Relaxed structures from a DFT study of N on O's site in amorphous In-Ga-Zn oxide (In:Ga:Zn = 1:2:1)

They can include metastable forms and reference structures, such as a clean host or a free molecule. Learned potentials proposed many of the starting structures, and made any amorphous part.

A periodic cell (Ga36In18NO98Zn18, charge -1), relaxed in r2SCAN:
171
Lattice="13.0226 0 0 0 13.0226 0 0 0 13.0226" pbc="T T T"
O 11.023 12.903 0.088
O 0.964 12.125 0.222
Zn 7.072 1.58 0.282
O 6.536 9.177 0.418
O 2.043 6.528 0.473
Zn 9.05 6.893 0.584
Ga 5.984 7.417 0.551
Ga 11.277 9.026 0.673
O 4.133 11.115 0.712
O 10.885 2.863 0.863
O 7.291 3.587 0.955
Zn 2.277 10.913 1.011
O 6.039 0.01 1.064
O 8.63 1.253 1.528
O 9.494 8.562 1.456
O 1.566 9.235 1.479
O 9.887 5.38 1.608
In 12.381 12.138 1.566
O 4.534 2.447 1.707
O 12.051 7.568 1.7
In 5.985 10.82 1.762
O 11.784 10.265 1.93
In 9.114 3.251 2.081
In 5.502 4.447 2.062
O 8.131 11.365 2.058
In 1.584 5.591 2.234
O 5.708 6.612 2.192
Zn 12.427 2.867 2.27
Ga 11.46 6.018 2.381
O 12.766 4.741 2.479
O 1.37 2.268 2.629
Zn 5.053 0.661 2.654
O 3.284 4.594 2.717
Ga 8.636 9.641 2.673
Ga 8.222 0.049 2.808
Zn 0.283 8.613 2.785
O 12.221 0.848 2.9
Ga 3.119 2.776 2.941
O 6.864 9.192 3.075
O 1.003 11.915 3.097
O 5.155 11.704 3.537
Ga 1.054 0.723 3.583
O 10.682 3.054 3.596
Ga 5.749 7.847 3.62
O 1.184 7.005 3.659
O 6.793 0.78 3.797
O 3.534 1.195 3.845
O 8.088 3.947 3.836
O 4.138 8.723 3.825
O 5.307 3.734 4.028
O 9.626 0.046 4.059
Ga 10.947 1.329 4.214
O 11.102 6.401 4.23
O 9.558 9.765 4.271
Zn 3.769 10.613 4.339
Ga 0.351 10.845 4.517
Zn 10.79 8.363 4.606
O 12.586 9.147 4.57
In 9.705 4.834 4.782
In 2.673 7.75 4.944
In 6.828 2.654 4.976
O 5.971 6.692 5.023
O 1.998 10.186 5.102
Ga 5.968 12.462 5.103
Ga 4.974 5.13 5.192
Zn 12.947 6.056 5.255
O 1.229 0.783 5.402
In 9.715 11.499 5.411
O 0.654 4.254 5.516
O 3.299 5.676 5.591
O 12.122 11.698 5.56
O 7.494 11.647 5.743
In 3.3 0.872 5.926
O 11.632 1.344 5.892
O 4.082 11.899 5.984
O 8.91 6.31 6.123
O 5.649 1.03 6.167
Zn 12.275 3.157 6.259
O 1.114 7.279 6.282
O 10.419 3.79 6.355
Ga 2.231 4.362 6.411
Ga 12.86 0.071 6.617
O 8.055 2.147 6.57
O 3.301 2.861 6.641
O 6.012 4.417 6.581
Zn 7.078 6.142 6.614
Zn 12.842 8.712 6.62
O 3.594 8.656 6.714
O 10.843 8.616 6.817
O 11.86 6.098 7.112
In 2.601 10.628 7.126
Ga 10.232 6.822 7.297
Zn 7.173 10.956 7.526
O 10.106 11.574 7.474
O 1.391 12.4 7.532
Ga 6.957 1.045 7.597
Ga 9.412 2.971 7.571
Zn 4.868 3.318 7.751
Ga 4.975 8.486 7.903
O 8.368 9.478 7.936
O 6.413 7.348 8.04
O 0.998 9.378 8.037
O 12.542 3.273 8.145
O 2.06 5.168 8.123
In 2.087 7.396 8.118
Ga 10.16 9.829 8.082
O 5.499 10.223 8.239
O 12.157 0.333 8.447
O 7.37 12.584 8.536
O 9.413 1.509 8.713
Ga 10.358 12.973 8.741
O 6.071 2.101 8.779
In 12.853 5.219 8.762
O 9.244 6.915 8.94
O 9.134 4.104 9.013
Ga 7.8 8.087 8.951
O 3.805 7.884 9.175
O 2.888 11.107 9.215
Ga 1.292 12.157 9.365
O 4.067 3.514 9.584
O 0.616 7.044 9.588
In 12.793 2.034 9.711
O 10.87 9.374 9.707
Ga 4.608 10.907 9.737
Ga 2.607 4.557 9.851
Ga 9.626 5.498 10.157
O 11.433 5.644 10.207
In 0.509 9.036 10.218
O 0.967 3.83 10.338
O 1.243 0.662 10.428
Ga 5.532 2.762 10.396
O 0.225 11.071 10.366
O 10.044 12.193 10.36
Zn 7.065 12.793 10.4
O 5.116 12.455 10.546
In 8.942 2.627 10.551
O 7.94 8.728 10.694
O 6.967 3.781 10.837
O 3.112 5.989 10.844
O 5.072 9.52 10.899
Zn 11.481 11.085 10.904
O 11.048 2.172 10.955
Ga 3.793 7.994 11.007
Ga 9.776 8.82 11.118
O 2.25 8.847 11.512
O 8.105 1.004 11.636
Ga 12.013 6.702 11.64
O 9.185 4.519 11.728
Ga 6.706 9.72 11.704
O 7.378 11.404 11.822
O 10.071 7.161 11.854
O 5.334 1.892 12.015
N 12.6 8.41 12.183
Ga 1.354 0.617 12.301
Zn 0.716 3.904 12.287
O 10.28 10.178 12.312
Ga 7.055 4.643 12.431
In 9.208 12.2 12.356
O 4.511 7.273 12.546
In 4.657 12.751 12.526
Ga 3.473 5.63 12.605
Ga 11.407 1.617 12.656
O 0.201 1.984 12.745
O 12.444 5.262 12.716
O 3.036 1.002 12.834
O 2.587 3.922 12.809
O 7.351 6.41 12.848
Zn 10.711 4.525 12.886
Ga 3.918 2.681 12.987
O 5.075 4.611 12.984
Ga 1.322 8.19 13.009

A periodic cell (Ga36In18NO98Zn18, charge -1), relaxed in HSE06:
171
Lattice="13.0226 0 0 0 13.0226 0 0 0 13.0226" pbc="T T T"
O 11.003 12.919 0.098
O 0.958 12.142 0.228
Zn 7.09 1.58 0.284
O 6.508 9.188 0.417
O 2.058 6.525 0.484
Zn 9.049 6.901 0.615
Ga 5.979 7.421 0.555
Ga 11.272 9.026 0.666
O 4.133 11.139 0.73
O 10.876 2.865 0.862
O 7.291 3.599 0.965
Zn 2.271 10.915 1.005
O 6.04 0.016 1.055
O 9.485 8.582 1.471
O 1.572 9.231 1.467
O 8.618 1.278 1.566
O 9.898 5.379 1.617
In 12.37 12.134 1.552
O 4.515 2.447 1.69
O 12.039 7.568 1.692
In 5.979 10.826 1.774
O 11.788 10.268 1.907
In 9.117 3.26 2.093
In 5.476 4.447 2.051
O 8.098 11.369 2.114
In 1.602 5.605 2.246
O 5.679 6.613 2.188
Zn 12.414 2.878 2.282
Ga 11.471 6.017 2.384
O 12.788 4.755 2.456
O 1.351 2.235 2.639
Zn 5.071 0.673 2.656
O 3.268 4.566 2.718
Ga 8.62 9.645 2.69
Ga 8.22 0.058 2.824
Zn 0.284 8.607 2.772
O 12.199 0.825 2.894
Ga 3.093 2.751 2.915
O 6.85 9.179 3.066
O 0.978 11.906 3.096
O 5.158 11.705 3.545
Ga 1.004 0.702 3.59
O 10.702 3.05 3.589
Ga 5.739 7.842 3.617
O 1.203 7.014 3.656
O 6.793 0.787 3.81
O 3.573 1.225 3.85
O 4.134 8.716 3.848
O 8.129 3.929 3.862
O 5.355 3.765 4.014
O 9.613 0.057 4.087
Ga 10.944 1.328 4.214
O 11.104 6.394 4.229
O 9.547 9.768 4.284
Zn 3.777 10.608 4.362
Ga 0.35 10.847 4.523
Zn 10.796 8.375 4.612
O 12.591 9.149 4.564
In 9.719 4.838 4.797
In 6.836 2.657 4.971
O 5.976 6.696 5.019
In 2.674 7.747 4.953
O 1.993 10.196 5.116
Ga 5.964 12.467 5.104
Ga 4.986 5.135 5.188
Zn 12.948 6.051 5.272
O 1.252 0.745 5.394
In 9.68 11.5 5.411
O 0.659 4.253 5.531
O 3.306 5.67 5.575
O 12.125 11.692 5.566
O 7.48 11.642 5.748
In 3.312 0.882 5.902
O 11.676 1.348 5.866
O 4.075 11.911 5.989
O 8.92 6.301 6.133
O 5.644 1.03 6.164
Zn 12.273 3.162 6.285
O 10.403 3.757 6.345
O 1.117 7.282 6.279
Ga 2.241 4.365 6.407
Ga 12.867 0.06 6.611
O 8.026 2.152 6.583
O 3.293 2.855 6.645
O 6.005 4.425 6.582
Zn 7.077 6.153 6.612
Zn 12.854 8.724 6.623
O 3.592 8.66 6.719
O 10.848 8.612 6.828
O 11.852 6.083 7.119
In 2.597 10.636 7.128
Ga 10.234 6.825 7.303
Zn 7.167 10.96 7.538
O 10.094 11.568 7.461
O 1.375 12.381 7.54
Ga 6.928 1.049 7.6
Ga 9.394 2.958 7.567
Zn 4.861 3.324 7.753
Ga 4.973 8.49 7.905
O 8.36 9.475 7.948
O 6.414 7.36 8.038
O 1.018 9.371 8.04
O 2.068 5.173 8.114
In 2.097 7.398 8.104
Ga 10.147 9.827 8.076
O 12.525 3.294 8.171
O 5.491 10.223 8.244
O 12.152 0.352 8.425
O 7.35 12.595 8.537
O 9.416 1.505 8.712
Ga 10.366 12.975 8.719
O 6.05 2.098 8.787
In 12.857 5.232 8.771
O 9.231 6.901 8.938
O 9.126 4.085 9.007
Ga 7.799 8.082 8.959
O 3.808 7.871 9.168
O 2.901 11.123 9.205
Ga 1.296 12.149 9.366
O 4.08 3.545 9.589
O 0.64 7.046 9.561
In 12.783 2.034 9.704
O 10.836 9.362 9.703
Ga 4.607 10.9 9.744
Ga 2.607 4.568 9.842
Ga 9.634 5.473 10.128
O 11.427 5.702 10.187
In 0.552 9.016 10.226
O 0.977 3.828 10.323
O 0.242 11.041 10.349
O 10.092 12.188 10.334
O 1.211 0.653 10.424
Ga 5.537 2.784 10.398
Zn 7.051 12.794 10.405
In 8.954 2.624 10.552
O 5.117 12.426 10.583
O 7.934 8.708 10.703
O 3.108 5.991 10.844
O 6.978 3.781 10.856
O 5.083 9.508 10.89
Zn 11.494 11.027 10.871
O 11.051 2.167 10.956
Ga 3.804 7.98 10.998
Ga 9.764 8.813 11.125
O 2.269 8.834 11.514
O 8.122 1.004 11.629
O 9.203 4.524 11.702
Ga 11.994 6.713 11.656
Ga 6.708 9.721 11.706
O 7.424 11.386 11.795
O 10.088 7.19 11.91
O 5.33 1.901 12.004
N 12.617 8.412 12.174
Ga 1.344 0.622 12.294
Zn 0.721 3.906 12.269
O 10.287 10.175 12.3
In 9.245 12.199 12.284
Ga 7.045 4.649 12.445
O 4.526 7.258 12.53
In 4.65 12.76 12.542
Ga 3.474 5.628 12.598
Ga 11.406 1.624 12.66
O 0.197 1.987 12.736
O 12.437 5.257 12.688
O 3.032 1.005 12.799
O 2.596 3.922 12.788
Zn 10.705 4.528 12.893
O 7.351 6.409 12.877
Ga 3.915 2.678 12.971
O 5.075 4.615 12.987
Ga 1.331 8.181 13.007
